Relaxed structures: P63/mmc Hf(0001) on Pm-3m BaSnO3(100)

12 cells of Hf(0001) on 6 of BaSnO3(100), with [11-20] along [012]; the film is strained by +1.9% and −4.9% in the plane and +0.4% along its normal. The learned potential PET-MAD placed the film on the substrate, for up to three pairs of terminations. DFT then relaxed up to 6 Å on each side of the interface, with the rest of the substrate held and the rest of the film rigid, and the same atoms of each slab alone.

The interface (Ba30Hf60O90Sn30), relaxed in r2SCAN+rVV10:
210
Lattice="4.1233 8.2465 0 -8.2465 8.2465 0 0 0 44.8" pbc="T T F"
O -0.001 2.059 6.607
O -2.059 4.122 6.607
O -4.124 6.182 6.607
Sn -2.063 6.184 6.625
O -0.001 6.182 6.607
Sn 2.06 6.184 6.625
O -6.182 8.245 6.607
O -2.059 8.245 6.607
O 2.064 8.245 6.607
Sn -6.187 10.307 6.625
O -4.124 10.306 6.607
Sn -2.063 10.307 6.625
O -0.001 10.306 6.607
Sn 2.06 10.307 6.625
O -6.182 12.368 6.607
O -2.059 12.368 6.607
O -4.124 14.429 6.607
Sn -2.063 14.43 6.625
Ba -0.002 4.12 8.598
Ba -4.125 8.243 8.598
Ba -0.002 8.243 8.598
Ba 4.122 8.243 8.598
Ba -4.125 12.366 8.598
Ba -0.002 12.366 8.598
O -2.062 2.061 8.651
O -6.185 6.184 8.651
O -2.062 6.184 8.651
O 2.062 6.184 8.651
O -6.185 10.307 8.651
O -2.062 10.307 8.651
Sn -2.061 2.06 10.713
O 0.001 2.061 10.707
O -2.059 4.122 10.708
Sn -6.184 6.183 10.713
O -4.122 6.184 10.707
Sn -2.061 6.183 10.713
O 0.001 6.185 10.707
Sn 2.062 6.183 10.713
O -6.183 8.245 10.708
O -2.059 8.245 10.708
O 2.064 8.245 10.708
Sn -6.184 10.306 10.713
O -4.122 10.308 10.707
Sn -2.061 10.306 10.713
O 0.001 10.308 10.707
O -6.183 12.368 10.708
O -2.059 12.368 10.708
O -4.122 14.431 10.707
Ba 0 0 12.768
O -2.062 2.062 12.768
Ba -4.123 4.123 12.768
Ba 0 4.123 12.768
O -6.185 6.185 12.768
O -2.062 6.185 12.768
O 2.062 6.185 12.768
Ba -4.123 8.246 12.768
Ba 0 8.246 12.768
O -6.185 10.308 12.768
O -2.062 10.308 12.768
Ba -4.123 12.37 12.768
Sn -2.062 2.062 14.83
O 0 2.062 14.83
O -2.062 4.123 14.83
O 2.062 4.123 14.83
Sn -6.185 6.185 14.83
O -4.123 6.185 14.83
Sn -2.062 6.185 14.83
O 0 6.185 14.83
Sn 2.062 6.185 14.83
O -6.185 8.246 14.83
O -2.062 8.246 14.83
O 2.062 8.247 14.83
Sn -6.185 10.308 14.83
O -4.123 10.308 14.83
Sn -2.062 10.308 14.83
O 0 10.308 14.83
O -2.062 12.37 14.83
O -4.123 14.431 14.83
Ba 0 0 16.891
O -2.062 2.062 16.891
Ba -4.123 4.123 16.891
Ba 0 4.123 16.891
O -6.185 6.185 16.891
O -2.062 6.185 16.891
O 2.062 6.185 16.891
Ba -4.123 8.246 16.891
Ba 0 8.246 16.891
O -6.185 10.308 16.891
O -2.062 10.308 16.891
Ba -4.123 12.37 16.891
Sn -2.062 2.062 18.953
O 0 2.062 18.953
O -2.062 4.123 18.953
O 2.062 4.123 18.953
Sn -6.185 6.185 18.953
O -4.123 6.185 18.953
Sn -2.062 6.185 18.953
O 0 6.185 18.953
Sn 2.062 6.185 18.953
O -6.185 8.246 18.953
O -2.062 8.246 18.953
O 2.062 8.247 18.953
Sn -6.185 10.308 18.953
O -4.123 10.308 18.953
Sn -2.062 10.308 18.953
O 0 10.308 18.953
O -2.062 12.37 18.953
O -4.123 14.431 18.953
Ba -4.115 8.242 20.942
Ba -4.118 12.377 20.936
Ba -0.01 0.02 20.999
Ba -0.018 4.103 20.969
O -6.197 6.218 21.011
O 2.026 6.175 21.02
O -2.02 6.259 21.011
Ba 0.011 8.252 20.97
O -2.09 10.244 21.021
O -6.15 10.325 21.025
Ba 0.022 12.345 20.98
O 2.078 10.258 21.094
O -2.068 4.203 23.022
Sn -6.162 6.202 23.026
O -4.097 6.186 23.02
O -2.057 12.354 22.989
Sn 2.038 6.136 23.072
Sn -2.065 6.2 23.066
O -6.111 8.277 23.123
Sn -6.096 10.31 23.087
Sn -2.095 10.302 23.08
O -0.114 10.261 23.131
O -6.154 12.366 23.115
O -4.143 14.455 23.065
O 0.164 2.002 23.204
O -0.016 6.159 23.166
O -4.094 10.334 23.151
Sn 2.046 10.27 23.216
O 2.059 8.109 23.25
O -2.1 8.238 23.266
Ba -0.034 3.994 24.916
Ba -0.075 12.418 24.901
Ba -4.011 12.537 24.944
O -6.15 6.173 25.02
Ba -4.175 8.151 25.115
Ba -0.041 8.207 25.056
Ba -4.009 16.376 25.059
O -2.089 6.057 25.338
O -2.107 10.521 25.425
O 1.872 5.955 25.465
O -5.863 10.481 25.484
O -1.688 3.708 27.139
Hf -2.033 5.756 27.333
Hf 1.563 5.729 27.448
Hf -2.139 10.648 27.444
Hf -5.551 10.801 27.469
Hf 0.858 11.079 28.239
Hf -0.176 2.908 28.346
Hf -5.001 5.478 28.304
Hf -0.416 8.182 28.407
Hf -6.744 8.26 28.444
Hf -3.667 8.211 28.482
Hf 2.677 8.256 28.456
Hf -3.876 13.731 28.458
Hf -0.783 10.053 30.634
Hf -5.604 12.727 30.615
Hf -1.78 1.853 30.707
Hf -3.423 4.55 30.701
Hf -2.057 7.222 30.711
Hf 1.09 7.231 30.739
Hf -6.855 10.021 30.749
Hf -3.849 10.14 30.664
Hf -2.347 12.666 30.704
Hf -0.373 4.617 30.767
Hf -5.225 7.226 30.776
Hf -4.134 15.526 30.834
Hf -0.143 2.754 33.244
Hf -4.953 5.503 33.244
Hf -1.861 5.503 33.244
Hf 1.232 5.503 33.244
Hf -6.671 8.252 33.244
Hf -3.579 8.252 33.244
Hf -0.486 8.252 33.244
Hf 2.606 8.252 33.244
Hf -5.297 11.001 33.244
Hf -2.204 11.001 33.244
Hf 0.888 11.001 33.244
Hf -3.922 13.75 33.244
Hf -1.72 1.81 35.812
Hf -3.438 4.559 35.812
Hf -0.345 4.559 35.812
Hf -5.156 7.308 35.812
Hf -2.063 7.308 35.812
Hf 1.029 7.308 35.812
Hf -6.874 10.056 35.812
Hf -3.782 10.056 35.812
Hf -0.689 10.056 35.812
Hf -5.5 12.805 35.812
Hf -2.407 12.805 35.812
Hf -4.125 15.554 35.812
Hf -0.151 2.759 38.244
Hf -4.961 5.508 38.244
Hf -1.869 5.508 38.244
Hf 1.223 5.508 38.244
Hf -6.679 8.257 38.244
Hf -3.587 8.257 38.244
Hf -0.495 8.257 38.244
Hf 2.598 8.257 38.244
Hf -5.305 11.005 38.244
Hf -2.213 11.005 38.244
Hf 0.88 11.005 38.244
Hf -3.931 13.754 38.244

The strained slab of P63/mmc Hf(0001) alone (Hf60), relaxed in r2SCAN+rVV10:
60
Lattice="4.1233 8.2465 0 -8.2465 8.2465 0 0 0 23.04" pbc="T T F"
Hf 0.072 2.678 6.568
Hf -4.738 5.426 6.567
Hf -1.646 5.425 6.567
Hf 1.447 5.426 6.568
Hf -6.455 8.174 6.568
Hf -3.364 8.175 6.568
Hf -0.271 8.174 6.567
Hf 2.821 8.175 6.567
Hf -5.081 10.923 6.567
Hf -1.989 10.924 6.568
Hf 1.104 10.922 6.567
Hf -3.707 13.672 6.568
Hf -1.501 1.715 8.946
Hf -3.22 4.464 8.945
Hf -0.128 4.465 8.946
Hf -4.938 7.213 8.946
Hf -1.845 7.213 8.945
Hf 1.247 7.213 8.946
Hf -6.655 9.962 8.945
Hf -3.563 9.962 8.946
Hf -0.471 9.961 8.945
Hf -5.281 12.71 8.945
Hf -2.189 12.711 8.946
Hf -3.907 15.46 8.945
Hf 0.116 2.678 11.52
Hf -4.695 5.427 11.52
Hf -1.602 5.427 11.52
Hf 1.49 5.427 11.52
Hf -6.413 8.176 11.52
Hf -3.32 8.176 11.52
Hf -0.228 8.176 11.52
Hf 2.865 8.176 11.52
Hf -5.038 10.925 11.52
Hf -1.946 10.925 11.52
Hf 1.147 10.925 11.52
Hf -3.664 13.674 11.52
Hf -1.461 1.734 14.088
Hf -3.18 4.482 14.088
Hf -0.087 4.482 14.088
Hf -4.898 7.231 14.088
Hf -1.805 7.231 14.088
Hf 1.287 7.231 14.088
Hf -6.616 9.98 14.088
Hf -3.523 9.98 14.088
Hf -0.431 9.98 14.088
Hf -5.241 12.729 14.088
Hf -2.149 12.729 14.088
Hf -3.867 15.478 14.088
Hf 0.107 2.683 16.52
Hf -4.703 5.431 16.52
Hf -1.611 5.432 16.52
Hf 1.482 5.431 16.52
Hf -6.421 8.18 16.52
Hf -3.329 8.18 16.52
Hf -0.236 8.18 16.52
Hf 2.856 8.18 16.52
Hf -5.047 10.929 16.52
Hf -1.954 10.929 16.52
Hf 1.138 10.929 16.52
Hf -3.672 13.678 16.52
